Relaxed structures from a DFT study of these cases:
- an O vacancy with added Cl near the interface of amorphous SiO2 on amorphous InGaZnO4 (model 2)
- an O vacancy near the interface of amorphous SiO2 on amorphous InGaZnO4 (model 2)

They can include metastable forms and reference structures, such as a clean host or a free molecule. Learned potentials proposed many of the starting structures, and made any amorphous part.

A periodic cell (ClGa20In20O149Si35Zn20, net moment 1 μB), relaxed in r2SCAN:
245
Lattice="11 0 0 0 11 0 0 0 26.7144" pbc="T T T"
In 10.994 9.036 0.039
In 8.425 5.804 0.094
O 3.525 9.045 0.139
Zn 9.026 1.169 0.232
O 6.994 1.471 0.17
Zn 10.747 3.513 0.611
O 7.239 3.983 0.558
O 6.718 6.919 0.734
O 6.82 9.499 0.88
Zn 5.908 0.179 0.978
O 9.754 10.549 0.971
Ga 2.546 10.519 1.09
Zn 2.666 7.568 1.241
O 9.731 7.808 1.267
Zn 2.359 2.554 1.749
O 3.973 6.252 1.693
O 4.233 0.049 1.77
O 9.548 2.42 1.777
O 1.44 9.181 1.802
O 1.034 4.082 2.008
O 1.631 0.847 2.144
O 9.096 5.346 2.1
In 8.502 9.246 2.251
Zn 10.576 0.742 2.431
Zn 10.717 6.581 2.35
In 7.92 3.466 2.589
In 5.739 6.674 2.589
O 1.496 6.85 2.939
O 3.517 3.329 3.013
In 2.851 5.264 3.188
O 6.621 2.029 3.342
O 7.485 7.663 3.445
Ga 4.579 10.271 3.441
O 8.955 10.845 3.515
Ga 1.634 8.61 3.629
O 6.775 5.097 3.662
O 3.543 8.768 3.691
O 6.385 10.212 3.727
In 0.083 3.636 3.801
Ga 8.514 6.015 3.843
Zn 4.848 2.415 4.021
Zn 1.94 0.852 4.242
O 0.178 1.659 4.233
Ga 7.386 0.696 4.399
O 9.168 4.111 4.412
O 4.462 6.277 4.43
O 10.08 6.781 4.439
O 3.886 0.642 4.463
O 0.93 10.037 4.608
Zn 10.101 0.116 5.127
O 1.562 4.686 5.073
Zn 6.905 8.705 5.096
Ga 5.768 5.186 5.348
Ga 3.73 7.74 5.441
O 1.809 7.804 5.543
O 8.658 1.391 5.62
O 4.622 3.662 5.615
O 5.048 9.039 5.936
Ga 2.799 3.646 6.082
In 0.267 6.362 6.131
O 8.351 9.588 6.05
O 6.2 1.002 6.194
O 2.373 1.837 6.204
O 6.682 6.794 6.168
In 9.046 3.3 6.409
In 4.338 0.097 6.476
O 7.066 4.294 6.45
Ga 1.115 9.507 6.45
O 10.996 10.996 6.92
O 3.985 6.714 7.043
Zn 7.875 0.443 7.233
Zn 6.138 2.73 7.242
O 9.576 5.363 7.188
O 2.718 9.927 7.232
Ga 0.91 1.528 7.331
O 10.906 3.063 7.409
Ga 7.758 5.861 7.375
Zn 5.556 7.81 7.486
O 10.919 8.352 7.472
Ga 9.112 8.887 7.525
O 2.812 4.128 7.853
O 8.032 2.318 8.098
Ga 2.989 5.943 8.345
O 1.096 6.151 8.251
O 8.284 7.496 8.43
O 4.461 0.688 8.548
Zn 0.049 4.53 8.685
O 8.446 10.215 8.704
Zn 3.401 2.54 8.809
O 1.736 1.432 8.985
O 5.466 3.101 9.03
O 5.423 8.825 9.038
O 7.192 5.372 9.127
In 3.528 9.813 9.15
Ga 0.701 7.864 9.277
O 2.626 7.832 9.593
Ga 8.578 2.74 9.766
O 4.112 5.709 9.847
Ga 5.672 4.687 9.938
Ga 8.77 6.249 9.883
Zn 9.967 10.68 9.867
O 0.605 9.649 10.03
O 10.002 1.611 10.064
In 7.157 9.047 10.121
O 9.444 4.421 10.2
Ga 0.765 2.045 10.371
O 10.402 7.146 10.402
In 5.244 1.376 10.45
O 1.02 3.882 10.725
O 3.652 2.738 10.81
O 3.565 10.762 11.041
O 7.413 2.207 11.135
Ga 3.695 7.158 11.078
O 7.916 7.248 11.209
O 6.204 10.644 11.279
O 8.853 9.916 11.389
Ga 2.721 4.08 11.564
O 5.943 4.768 11.788
O 5.319 7.825 11.783
In 1.638 10.252 11.764
Zn 10.424 4.172 11.912
O 0.866 1.184 11.961
O 2.925 5.854 12.235
In 9.609 8.172 12.238
O 2.813 8.505 12.309
In 7.778 0.491 12.381
In 4.644 9.683 12.538
Zn 6.874 3.381 12.739
In 6.676 6.467 12.754
Cl 10.773 6.051 13.24
O 2.554 3.548 13.33
Zn 1.685 7.3 13.265
O 0.323 9.015 13.329
O 6.207 1.738 13.46
O 10.274 3.099 13.595
In 1.174 1.985 13.84
O 8.09 4.506 13.762
O 8.192 7.541 13.83
O 2.042 10.902 13.89
O 8.366 10.779 14.148
In 3.469 5.129 14.254
O 5.253 10.465 14.271
O 5.266 6.302 14.413
Si 0.933 9.959 14.564
Si 5.473 0.982 14.716
Si 9.195 3.734 14.69
O 4.061 1.726 15.07
O 2.224 6.615 15.088
O 10.804 10.967 15.135
Si 8.182 7.797 15.438
Si 9.259 10.51 15.422
O 8.438 2.565 15.521
O 1.616 2.635 15.697
Si 5.307 7.303 15.731
O 4.064 8.33 15.697
O 6.642 8.176 15.799
O 9.277 8.925 15.768
O 1.49 9.028 15.75
O 9.977 4.592 15.859
O 6.329 1.131 16.091
Si 3.138 2.522 16.112
Si 2.556 7.873 16.084
O 3.889 4.069 16.173
O 8.489 6.559 16.401
Si 7.793 1.552 16.609
O 8.758 0.271 16.742
O 5.094 6.294 16.98
Si 9.446 5.481 17.116
Si 4.719 4.796 17.43
O 3.16 1.948 17.606
O 2.519 7.555 17.646
O 6.049 3.993 17.759
O 7.744 2.139 18.109
O 8.565 4.625 18.15
O 10.547 6.216 18.063
O 0.744 0.783 18.379
Si 7.394 3.626 18.594
Si 2.023 1.772 18.741
O 3.741 4.793 18.687
O 1.407 3.187 19.216
Si 2.553 7.925 19.22
O 9.896 9.764 19.241
Si 10.857 0.06 19.549
O 2.981 9.453 19.496
Si 10.824 6.543 19.648
O 1.098 7.525 19.772
O 2.913 1.091 19.911
O 3.629 7.034 20.008
O 7.216 3.708 20.182
Si 3.8 5.448 20.177
O 9.909 1.135 20.327
O 0.091 5.13 20.42
O 9.649 7.412 20.373
Si 2.566 10.641 20.527
Si 1.234 3.986 20.618
Si 9.283 8.983 20.574
O 0.967 10.563 20.633
O 5.232 5.268 20.833
O 7.691 9.06 20.937
O 2.617 4.744 21.009
Si 6.436 4.39 21.424
Si 9.395 0.584 21.777
O 0.964 2.863 21.752
O 9.822 9.969 21.807
O 7.774 0.541 21.884
O 3.206 10.572 21.976
Si 7.238 10.015 22.205
O 5.783 3.204 22.292
O 7.364 5.377 22.263
O 5.645 9.891 22.303
O 10.05 1.504 22.926
Si 4.402 10.606 23.038
Si 0.47 2.26 23.165
O 8.783 7.388 23.33
O 9.65 4.991 23.393
O 4.893 1.066 23.51
Si 8.271 5.85 23.516
Si 5.281 2.614 23.683
O 7.847 9.723 23.687
O 1.392 1.216 24.018
O 3.923 3.35 24.227
O 0.492 3.477 24.212
O 0.962 6 24.286
O 3.846 9.849 24.336
Si 8.869 8.646 24.353
Si 10.797 4.89 24.498
O 6.451 2.86 24.786
O 3.248 7.299 24.833
O 10.316 9.134 24.803
O 7.583 5.617 24.928
Si 2.06 6.36 25.418
O 5.594 8.339 25.441
Si 4.004 8.634 25.374
Si 1.205 1.262 25.648
Si 3.45 3.514 25.761
O 8.166 8.174 25.767
O 2.731 4.943 25.966
O 10.248 4.904 26.044
O 10.787 1.834 26.179
O 1.529 10.798 26.247
O 2.378 2.342 26.273
Si 6.37 2.933 26.409
Si 6.751 8.261 26.535
O 1.301 7.155 26.602
O 4.756 3.182 26.709

A periodic cell (ClGa20In20O149Si35Zn20, charge +1), relaxed in r2SCAN:
245
Lattice="11 0 0 0 11 0 0 0 26.7144" pbc="T T T"
O 4.746 3.187 0.011
In 10.994 9.043 0.017
In 8.43 5.81 0.078
O 3.529 9.041 0.141
Zn 9.027 1.176 0.221
O 6.997 1.484 0.182
Zn 10.756 3.517 0.594
O 7.233 3.992 0.565
O 6.726 6.92 0.735
Zn 5.893 0.167 0.914
O 6.81 9.492 0.878
O 9.752 10.554 0.963
Ga 2.552 10.514 1.079
Zn 2.673 7.563 1.226
O 9.742 7.814 1.256
Zn 2.373 2.55 1.723
O 3.977 6.247 1.693
O 4.241 0.051 1.759
O 9.573 2.425 1.79
O 1.449 9.179 1.804
O 1.05 4.092 1.998
O 1.641 0.844 2.142
O 9.112 5.352 2.081
In 8.507 9.243 2.228
Zn 10.746 6.582 2.303
Zn 10.59 0.729 2.413
In 7.927 3.469 2.567
In 5.747 6.674 2.577
O 3.489 3.306 3.045
O 1.507 6.848 2.954
In 2.854 5.255 3.172
O 6.641 2.039 3.358
O 7.49 7.667 3.439
Ga 4.596 10.274 3.425
O 8.974 10.825 3.511
Ga 1.657 8.617 3.616
O 6.789 5.102 3.651
O 3.565 8.769 3.698
O 6.395 10.205 3.74
In 0.087 3.609 3.765
Ga 8.53 6.026 3.806
Zn 4.863 2.41 4.008
Zn 1.961 0.85 4.217
O 0.195 1.646 4.239
Ga 7.408 0.68 4.371
O 9.182 4.108 4.377
O 4.472 6.274 4.427
O 10.09 6.803 4.401
O 3.902 0.637 4.455
O 0.955 10.032 4.617
Zn 10.126 0.105 5.119
O 1.566 4.673 5.066
Zn 6.918 8.706 5.096
Ga 5.78 5.186 5.329
Ga 3.758 7.741 5.44
O 8.658 1.353 5.612
O 4.638 3.66 5.608
O 1.834 7.81 5.551
In 0.302 6.376 6.047
O 5.059 9.043 5.958
Ga 2.814 3.628 6.068
O 8.362 9.581 6.067
O 6.199 1.006 6.214
O 2.419 1.811 6.224
O 6.698 6.802 6.161
In 9.024 3.27 6.342
O 7.08 4.295 6.43
In 4.333 0.114 6.475
Ga 1.144 9.507 6.455
O 0.012 10.982 6.926
O 4.003 6.713 7.048
O 9.597 5.368 7.058
Zn 7.87 0.439 7.239
Zn 6.142 2.736 7.224
Ga 0.938 1.507 7.334
O 10.912 3.025 7.268
Ga 7.788 5.858 7.331
O 2.732 9.934 7.26
Zn 5.577 7.799 7.489
O 10.951 8.363 7.499
Ga 9.152 8.912 7.533
O 2.823 4.116 7.836
O 8.049 2.334 8.087
O 1.111 6.154 8.213
Ga 3.002 5.921 8.336
Zn 0.007 4.545 8.407
O 8.368 7.481 8.418
O 4.48 0.673 8.564
O 8.461 10.213 8.723
Zn 3.4 2.544 8.845
O 1.718 1.484 9.01
O 5.474 3.102 9.004
O 7.145 5.427 9.084
O 5.481 8.803 9.052
In 3.586 9.783 9.152
Ga 0.739 7.864 9.272
O 2.648 7.821 9.59
Ga 8.616 2.765 9.754
Ga 8.707 6.263 9.847
Ga 5.669 4.679 9.925
O 4.107 5.694 9.852
Zn 9.986 10.697 9.887
O 10.022 1.627 10.024
O 9.511 4.49 9.954
O 0.573 9.601 10.093
In 7.182 9.064 10.167
In 5.31 1.368 10.427
Ga 0.743 2.13 10.4
O 10.51 7.005 10.46
O 1.213 3.938 10.619
O 3.756 2.714 10.845
O 3.593 10.727 11.028
O 7.434 2.213 11.11
Ga 3.716 7.132 11.104
Zn 10.918 5.178 11.211
O 7.982 7.246 11.244
O 6.236 10.657 11.291
O 8.866 9.911 11.402
Ga 2.823 4.033 11.619
O 5.988 4.759 11.756
O 5.364 7.796 11.787
In 1.666 10.297 11.775
O 0.891 1.233 11.955
O 2.94 5.834 12.253
O 2.816 8.485 12.296
In 7.808 0.527 12.412
In 9.583 8.209 12.364
In 4.656 9.648 12.533
Zn 6.894 3.371 12.754
In 6.726 6.402 12.817
Cl 10.795 5.939 13.3
Zn 1.688 7.316 13.307
O 2.516 3.538 13.36
O 0.323 8.972 13.353
O 6.242 1.715 13.478
O 10.063 2.849 13.804
O 8.024 4.554 13.781
In 0.989 2.046 13.873
O 8.219 7.528 13.893
O 2.014 10.896 13.862
O 8.382 10.687 14.12
O 5.238 10.445 14.246
In 3.42 5.111 14.313
O 5.235 6.291 14.401
Si 0.931 9.956 14.572
Si 5.465 0.953 14.721
Si 9.082 3.715 14.748
O 4.069 1.724 15.052
O 2.195 6.617 15.115
O 10.795 10.953 15.13
Si 9.247 10.53 15.439
Si 8.165 7.805 15.509
O 1.612 2.623 15.702
O 8.132 2.753 15.663
Si 5.282 7.29 15.725
O 4.044 8.323 15.683
O 6.609 8.172 15.788
O 1.485 9.034 15.762
O 9.918 4.608 15.864
O 9.23 8.958 15.853
O 6.285 1.006 16.118
Si 3.132 2.493 16.105
Si 2.545 7.878 16.111
O 3.883 4.048 16.183
O 8.444 6.571 16.48
O 8.784 0.392 16.699
Si 7.69 1.574 16.666
O 5.066 6.281 16.967
Si 9.407 5.46 17.151
Si 4.693 4.791 17.45
O 3.153 1.921 17.6
O 2.52 7.569 17.668
O 6.015 4.004 17.824
O 10.516 6.194 18.086
O 7.618 2.076 18.194
O 8.553 4.558 18.168
O 0.733 0.777 18.383
Si 7.361 3.598 18.641
Si 2.014 1.765 18.739
O 3.688 4.816 18.684
O 1.398 3.184 19.212
Si 2.536 7.928 19.248
O 9.883 9.765 19.247
O 2.966 9.455 19.524
Si 10.843 0.061 19.556
Si 10.804 6.534 19.665
O 1.076 7.523 19.776
O 2.902 1.094 19.915
O 3.606 7.035 20.04
O 7.227 3.709 20.23
Si 3.775 5.447 20.184
O 9.891 1.136 20.332
O 0.08 5.123 20.437
O 9.631 7.409 20.387
Si 2.549 10.651 20.543
Si 1.222 3.977 20.617
Si 9.267 8.982 20.578
O 0.951 10.573 20.648
O 5.217 5.255 20.814
O 7.673 9.062 20.937
O 2.604 4.73 21.022
Si 6.416 4.399 21.44
O 0.953 2.849 21.749
Si 9.379 0.584 21.78
O 9.802 9.967 21.814
O 7.758 0.545 21.893
O 3.184 10.598 21.996
Si 7.22 10.019 22.202
O 5.76 3.213 22.306
O 7.324 5.403 22.284
O 5.626 9.899 22.301
O 10.04 1.495 22.936
Si 4.389 10.614 23.044
Si 0.459 2.253 23.161
O 8.788 7.389 23.337
O 9.626 4.985 23.395
O 4.888 1.065 23.54
Si 8.255 5.859 23.518
Si 5.269 2.615 23.692
O 7.821 9.719 23.689
O 1.388 1.216 24.022
O 3.911 3.352 24.239
O 0.48 3.472 24.21
O 0.948 5.999 24.287
Si 8.862 8.657 24.345
O 3.839 9.848 24.343
Si 10.784 4.885 24.487
O 6.439 2.87 24.797
O 3.236 7.293 24.841
O 10.306 9.158 24.794
O 7.57 5.629 24.934
Si 2.045 6.355 25.419
O 5.589 8.326 25.439
Si 4 8.628 25.368
Si 1.201 1.259 25.645
Si 3.442 3.518 25.768
O 8.17 8.181 25.769
O 2.712 4.941 25.981
O 10.246 4.903 26.041
O 10.786 1.832 26.186
O 2.374 2.338 26.285
O 1.523 10.795 26.25
Si 6.361 2.943 26.414
Si 6.75 8.255 26.526
O 1.291 7.151 26.609

A periodic cell (ClGa20In20O149Si35Zn20, charge +1), relaxed in r2SCAN:
245
Lattice="11 0 0 0 11 0 0 0 26.7144" pbc="T T T"
In 10.992 9.04 0.037
In 8.432 5.828 0.1
Zn 9.035 1.178 0.249
O 7.008 1.485 0.177
O 3.524 9.045 0.158
O 7.254 3.988 0.55
Zn 10.757 3.525 0.583
O 6.721 6.929 0.74
O 6.792 9.503 0.892
Zn 5.899 0.195 0.956
O 9.746 10.55 0.99
Ga 2.546 10.507 1.103
Zn 2.66 7.559 1.233
O 9.722 7.801 1.25
Zn 2.382 2.519 1.718
O 3.962 6.236 1.666
O 4.233 0.065 1.775
O 9.587 2.441 1.827
O 1.433 9.168 1.813
O 1.06 4.067 1.981
O 9.107 5.339 2.104
O 1.627 0.831 2.166
In 8.487 9.235 2.238
Zn 10.717 6.59 2.333
Zn 10.578 0.701 2.447
In 7.902 3.465 2.576
In 5.727 6.659 2.572
O 3.531 3.301 2.984
O 1.491 6.83 2.955
In 2.835 5.223 3.135
O 6.624 2.014 3.339
O 7.481 7.659 3.431
Ga 4.576 10.276 3.438
O 8.942 10.812 3.536
O 6.77 5.083 3.641
Ga 1.639 8.599 3.634
In 0.015 3.562 3.693
O 3.55 8.765 3.683
Ga 8.504 6.008 3.833
O 6.373 10.207 3.756
Zn 4.848 2.391 4.001
Zn 1.913 0.818 4.262
O 0.156 1.626 4.26
Ga 7.382 0.688 4.402
O 9.163 4.099 4.418
O 4.455 6.252 4.384
O 10.07 6.803 4.403
O 3.862 0.632 4.475
O 0.91 10.007 4.629
O 1.543 4.598 5.021
Zn 6.931 8.707 5.087
Zn 10.074 0.085 5.151
Ga 5.75 5.171 5.328
Ga 3.75 7.718 5.41
O 1.827 7.794 5.531
O 8.632 1.373 5.64
O 4.602 3.634 5.59
O 5.044 9.022 5.943
Ga 2.778 3.563 6.042
In 0.328 6.279 5.975
O 6.725 6.788 6.081
O 8.335 9.594 6.124
O 6.165 0.987 6.215
O 2.318 1.776 6.26
In 9.035 3.268 6.427
O 7.054 4.277 6.43
In 4.314 0.064 6.476
Ga 1.088 9.48 6.473
O 10.961 10.975 6.933
O 4.098 6.626 6.963
O 9.591 5.335 7.069
Zn 6.119 2.726 7.225
O 2.699 9.892 7.241
Zn 7.832 0.389 7.258
Ga 7.792 5.87 7.301
Ga 0.839 1.508 7.395
Zn 5.623 7.779 7.442
O 10.851 3.053 7.548
O 10.902 8.389 7.567
Ga 9.069 8.869 7.612
O 2.842 4.012 7.827
O 1.268 6.144 7.934
O 7.991 2.244 8.126
Ga 3.076 5.817 8.204
O 8.264 7.426 8.405
O 4.41 0.653 8.564
Zn 0.006 4.697 8.6
Zn 3.286 2.418 8.815
O 8.298 10.13 8.806
O 5.423 3.104 9.002
O 7.128 5.363 9.028
O 5.359 8.731 9.017
O 1.629 1.288 9.064
In 3.52 9.751 9.141
Ga 0.628 7.613 9.195
O 2.458 7.887 9.681
Ga 8.477 2.567 9.836
O 4.114 5.772 9.765
O 10.538 6.256 9.836
Ga 5.641 4.692 9.89
Ga 8.688 6.052 9.867
Zn 9.666 10.575 10.113
O 9.919 1.457 10.156
In 6.947 8.952 10.276
In 5.257 1.42 10.38
Ga 0.676 1.901 10.475
O 9.041 4.21 10.491
O 10.954 9.061 10.552
O 3.611 2.672 10.789
O 0.941 3.708 10.867
O 3.303 10.598 11.017
Ga 3.683 7.108 11.076
O 7.242 2.045 11.163
O 8.084 7.201 11.193
O 5.897 10.639 11.291
Ga 2.651 3.932 11.633
O 8.46 9.881 11.577
O 5.96 4.799 11.72
In 1.477 10.005 11.742
O 5.355 7.868 11.764
Zn 10.297 4.103 11.918
O 0.802 0.997 12.071
O 2.983 5.708 12.228
In 9.604 8.315 12.288
O 2.807 8.312 12.352
In 7.36 0.378 12.612
Zn 6.951 3.417 12.639
In 6.756 6.456 12.729
In 4.396 9.722 12.657
Cl 10.748 6.14 12.992
Zn 1.724 7.125 13.336
O 2.6 3.411 13.403
O 0.341 8.989 13.419
O 6.133 1.975 13.619
O 8.12 4.654 13.633
O 10.285 3.211 13.688
O 8.19 7.65 13.816
O 2.363 10.595 13.815
In 1.062 1.953 13.881
O 8.84 0.479 13.959
O 5.626 10.558 14.102
In 3.563 5.023 14.245
O 5.326 6.255 14.363
Si 1.142 9.881 14.569
Si 9.161 3.918 14.677
Si 5.564 1.033 14.818
O 0.123 0.051 15.073
O 2.286 6.492 15.137
O 4.083 1.488 15.272
Si 9.487 10.873 15.264
Si 8.212 8.025 15.4
O 8.252 2.9 15.54
O 9.143 9.322 15.52
O 4.095 8.263 15.633
O 1.631 2.504 15.724
Si 5.351 7.239 15.693
O 9.932 4.803 15.823
O 6.645 8.166 15.8
O 1.523 8.922 15.8
O 6.512 1.071 16.136
Si 2.613 7.779 16.113
Si 3.141 2.427 16.176
O 3.919 3.969 16.159
O 8.788 6.97 16.44
O 9.103 0.654 16.612
Si 7.913 1.738 16.607
O 5.146 6.197 16.914
Si 9.442 5.671 17.115
Si 4.683 4.744 17.443
O 3.148 1.982 17.706
O 2.638 7.524 17.681
O 5.938 3.891 17.906
O 8.337 4.894 17.99
O 7.883 2.286 18.117
O 10.58 6.159 18.154
O 0.739 0.785 18.412
Si 7.399 3.741 18.602
O 3.641 4.873 18.64
Si 1.993 1.783 18.815
O 1.365 3.199 19.267
Si 2.597 7.931 19.253
O 9.855 9.777 19.255
O 3.017 9.465 19.509
Si 10.845 0.049 19.57
Si 10.858 6.556 19.717
O 1.123 7.555 19.764
O 2.87 1.099 19.993
O 3.637 7.038 20.085
O 7.369 3.811 20.202
Si 3.801 5.444 20.164
O 9.925 1.14 20.358
O 9.676 7.428 20.42
O 0.136 5.17 20.526
Si 9.274 8.991 20.602
O 0.954 10.5 20.63
Si 2.551 10.622 20.559
Si 1.25 3.994 20.675
O 5.271 5.219 20.71
O 2.667 4.707 21.033
O 7.681 9.055 20.959
Si 6.48 4.432 21.409
Si 9.383 0.593 21.797
O 0.971 2.867 21.798
O 9.809 9.979 21.832
O 7.76 0.548 21.881
O 3.172 10.53 22.016
Si 7.221 10.025 22.212
O 5.83 3.24 22.275
O 7.317 5.468 22.285
O 5.629 9.894 22.308
O 10.029 1.511 22.954
Si 4.394 10.62 23.046
Si 0.45 2.263 23.195
O 9.616 5.002 23.4
O 8.801 7.418 23.357
O 4.888 1.098 23.454
Si 8.255 5.891 23.532
Si 5.3 2.636 23.653
O 7.825 9.747 23.7
O 1.38 1.219 24.038
O 3.943 3.371 24.21
O 0.458 3.48 24.242
O 0.945 6.008 24.277
Si 8.862 8.686 24.367
O 3.873 9.906 24.385
Si 10.775 4.904 24.495
O 6.463 2.856 24.773
O 3.218 7.338 24.82
O 10.303 9.191 24.817
O 7.571 5.656 24.946
Si 2.049 6.372 25.402
O 5.579 8.324 25.447
Si 3.996 8.652 25.381
Si 1.211 1.263 25.663
Si 3.462 3.53 25.742
O 8.159 8.212 25.782
O 2.733 4.956 25.941
O 10.241 4.926 26.049
O 10.794 1.832 26.21
O 2.391 2.35 26.269
O 1.53 10.8 26.267
Si 6.38 2.944 26.393
Si 6.738 8.269 26.538
O 1.291 7.155 26.599
O 4.767 3.196 26.694

A periodic cell (ClGa20In20O149Si35Zn20, charge +1), relaxed in r2SCAN:
245
Lattice="11 0 0 0 11 0 0 0 26.7144" pbc="T T T"
O 4.754 3.193 0.01
In 10.994 9.048 0.04
In 8.417 5.799 0.082
O 3.531 9.055 0.149
Zn 9.028 1.185 0.239
O 6.997 1.48 0.192
Zn 10.756 3.525 0.605
O 7.241 3.986 0.57
O 6.723 6.916 0.743
Zn 5.895 0.167 0.939
O 6.815 9.493 0.887
O 9.752 10.565 0.981
Ga 2.549 10.526 1.092
Zn 2.671 7.576 1.238
O 9.74 7.831 1.288
Zn 2.371 2.562 1.736
O 3.971 6.258 1.705
O 4.236 0.062 1.773
O 9.571 2.441 1.805
O 1.447 9.188 1.812
O 1.046 4.101 2.008
O 9.101 5.36 2.105
O 1.636 0.857 2.155
In 8.502 9.259 2.25
Zn 10.728 6.585 2.332
Zn 10.586 0.744 2.43
In 7.924 3.478 2.592
In 5.743 6.675 2.59
O 1.493 6.855 2.958
O 3.486 3.323 3.056
In 2.845 5.268 3.186
O 6.629 2.054 3.371
Ga 4.584 10.282 3.439
O 7.483 7.673 3.452
O 8.959 10.85 3.525
Ga 1.637 8.618 3.63
O 6.784 5.107 3.669
O 3.546 8.779 3.707
O 6.386 10.223 3.742
In 0.075 3.627 3.775
Ga 8.522 6.032 3.84
Zn 4.851 2.423 4.028
Zn 1.95 0.86 4.235
O 0.188 1.665 4.257
Ga 7.395 0.703 4.396
O 9.182 4.121 4.423
O 4.464 6.279 4.435
O 3.891 0.647 4.471
O 10.076 6.796 4.46
O 0.936 10.04 4.618
Zn 10.11 0.122 5.13
O 1.546 4.684 5.086
Zn 6.904 8.715 5.095
Ga 5.774 5.19 5.349
Ga 3.733 7.745 5.441
O 8.659 1.39 5.629
O 4.625 3.671 5.631
O 1.81 7.805 5.559
O 5.05 9.043 5.949
Ga 2.798 3.651 6.081
In 0.272 6.359 6.127
O 8.346 9.59 6.064
O 6.197 1.007 6.214
O 2.388 1.84 6.226
O 6.686 6.794 6.175
In 9.053 3.298 6.408
O 7.077 4.295 6.449
In 4.337 0.101 6.478
Ga 1.119 9.507 6.454
O 10.998 10.994 6.928
O 3.986 6.72 7.046
Zn 7.874 0.438 7.234
Zn 6.143 2.736 7.239
O 9.587 5.364 7.197
O 2.719 9.933 7.243
Ga 0.914 1.525 7.334
O 10.901 3.054 7.428
Ga 7.767 5.858 7.372
Zn 5.562 7.809 7.485
O 10.919 8.355 7.483
Ga 9.112 8.886 7.53
O 2.806 4.131 7.856
O 8.036 2.319 8.101
Ga 2.992 5.944 8.341
O 1.1 6.154 8.253
O 8.285 7.492 8.431
O 4.46 0.687 8.557
Zn 0.06 4.529 8.684
O 8.44 10.21 8.712
Zn 3.393 2.539 8.806
O 1.73 1.431 8.994
O 5.465 3.102 9.028
O 5.429 8.819 9.04
O 7.201 5.363 9.123
In 3.538 9.809 9.15
Ga 0.699 7.865 9.276
O 2.624 7.839 9.597
Ga 8.577 2.742 9.767
O 4.122 5.72 9.838
Ga 5.675 4.689 9.933
Ga 8.771 6.245 9.88
Zn 9.955 10.68 9.875
O 0.587 9.645 10.043
O 9.991 1.608 10.092
In 7.153 9.04 10.129
O 9.448 4.418 10.203
In 5.245 1.383 10.444
Ga 0.759 2.04 10.378
O 10.401 7.143 10.397
O 1.024 3.877 10.724
O 3.661 2.738 10.808
O 3.558 10.751 11.038
O 7.398 2.204 11.124
Ga 3.699 7.153 11.08
O 7.915 7.244 11.202
O 6.187 10.651 11.264
O 8.828 9.906 11.387
Ga 2.721 4.067 11.573
O 5.954 4.772 11.776
O 5.326 7.835 11.775
In 1.635 10.246 11.763
Zn 10.429 4.176 11.915
O 0.873 1.182 11.966
O 2.938 5.841 12.234
In 9.607 8.172 12.236
O 2.814 8.491 12.304
In 7.751 0.491 12.377
In 4.629 9.68 12.545
Zn 6.875 3.386 12.743
In 6.681 6.466 12.755
Cl 10.776 6.061 13.229
O 2.555 3.536 13.333
Zn 1.696 7.291 13.272
O 0.32 9.021 13.305
O 6.187 1.747 13.442
O 10.28 3.108 13.588
O 8.103 4.521 13.73
O 8.193 7.552 13.814
In 1.17 1.971 13.85
O 2.062 10.88 13.874
O 8.396 10.82 14.125
In 3.465 5.113 14.268
O 5.286 10.466 14.252
O 5.265 6.29 14.394
Si 0.94 9.95 14.55
Si 5.474 0.985 14.712
Si 9.199 3.75 14.68
O 4.054 1.706 15.072
O 2.225 6.6 15.088
O 10.825 10.978 15.114
Si 8.184 7.812 15.426
Si 9.275 10.535 15.405
O 8.423 2.587 15.498
O 1.619 2.63 15.695
Si 5.307 7.296 15.714
O 4.061 8.321 15.663
O 9.276 8.949 15.738
O 1.482 9.006 15.728
O 9.976 4.606 15.848
O 6.638 8.175 15.772
O 6.34 1.136 16.075
Si 3.139 2.51 16.12
Si 2.559 7.865 16.081
O 3.896 4.057 16.166
O 8.502 6.578 16.385
Si 7.799 1.57 16.599
O 8.778 0.298 16.721
O 5.093 6.286 16.958
Si 9.447 5.495 17.112
Si 4.715 4.795 17.431
O 3.157 1.945 17.613
O 2.537 7.568 17.643
O 6.038 3.99 17.774
O 7.753 2.152 18.096
O 8.55 4.642 18.132
O 10.547 6.221 18.061
O 0.742 0.785 18.385
Si 7.395 3.634 18.596
O 3.72 4.808 18.674
Si 2.02 1.772 18.753
O 1.405 3.189 19.222
Si 2.56 7.932 19.223
O 9.89 9.771 19.247
O 2.987 9.459 19.5
Si 10.855 0.062 19.558
Si 10.826 6.549 19.648
O 1.102 7.531 19.761
O 2.912 1.094 19.922
O 3.634 7.038 20.009
O 7.234 3.708 20.185
Si 3.798 5.451 20.171
O 9.911 1.139 20.338
O 0.093 5.137 20.419
O 9.652 7.417 20.375
Si 2.566 10.642 20.535
Si 1.234 3.992 20.622
Si 9.282 8.987 20.581
O 0.967 10.56 20.638
O 5.237 5.256 20.806
O 7.69 9.061 20.947
O 2.62 4.748 21.009
Si 6.441 4.395 21.419
Si 9.397 0.586 21.787
O 0.964 2.876 21.762
O 9.822 9.971 21.816
O 7.776 0.543 21.898
O 3.201 10.572 21.987
Si 7.237 10.018 22.213
O 5.791 3.217 22.301
O 7.361 5.394 22.256
O 5.644 9.897 22.311
O 10.053 1.505 22.938
Si 4.401 10.614 23.043
Si 0.47 2.268 23.171
O 8.793 7.388 23.341
O 9.641 4.986 23.398
O 4.889 1.077 23.512
Si 8.266 5.853 23.513
Si 5.283 2.621 23.686
O 7.84 9.72 23.699
O 1.395 1.226 24.03
O 3.927 3.36 24.236
O 0.489 3.481 24.227
O 0.953 6.008 24.296
Si 8.87 8.649 24.359
O 3.853 9.864 24.351
Si 10.791 4.894 24.5
O 6.449 2.858 24.799
O 3.237 7.311 24.845
O 10.312 9.147 24.814
O 7.57 5.618 24.923
Si 2.052 6.367 25.426
Si 4.004 8.642 25.378
O 5.592 8.333 25.45
Si 1.206 1.272 25.655
Si 3.452 3.526 25.766
O 8.171 8.167 25.778
O 2.727 4.952 25.977
O 10.243 4.913 26.05
O 10.789 1.843 26.198
O 2.38 2.352 26.288
O 1.526 10.807 26.26
Si 6.366 2.938 26.418
Si 6.752 8.255 26.538
O 1.296 7.158 26.618
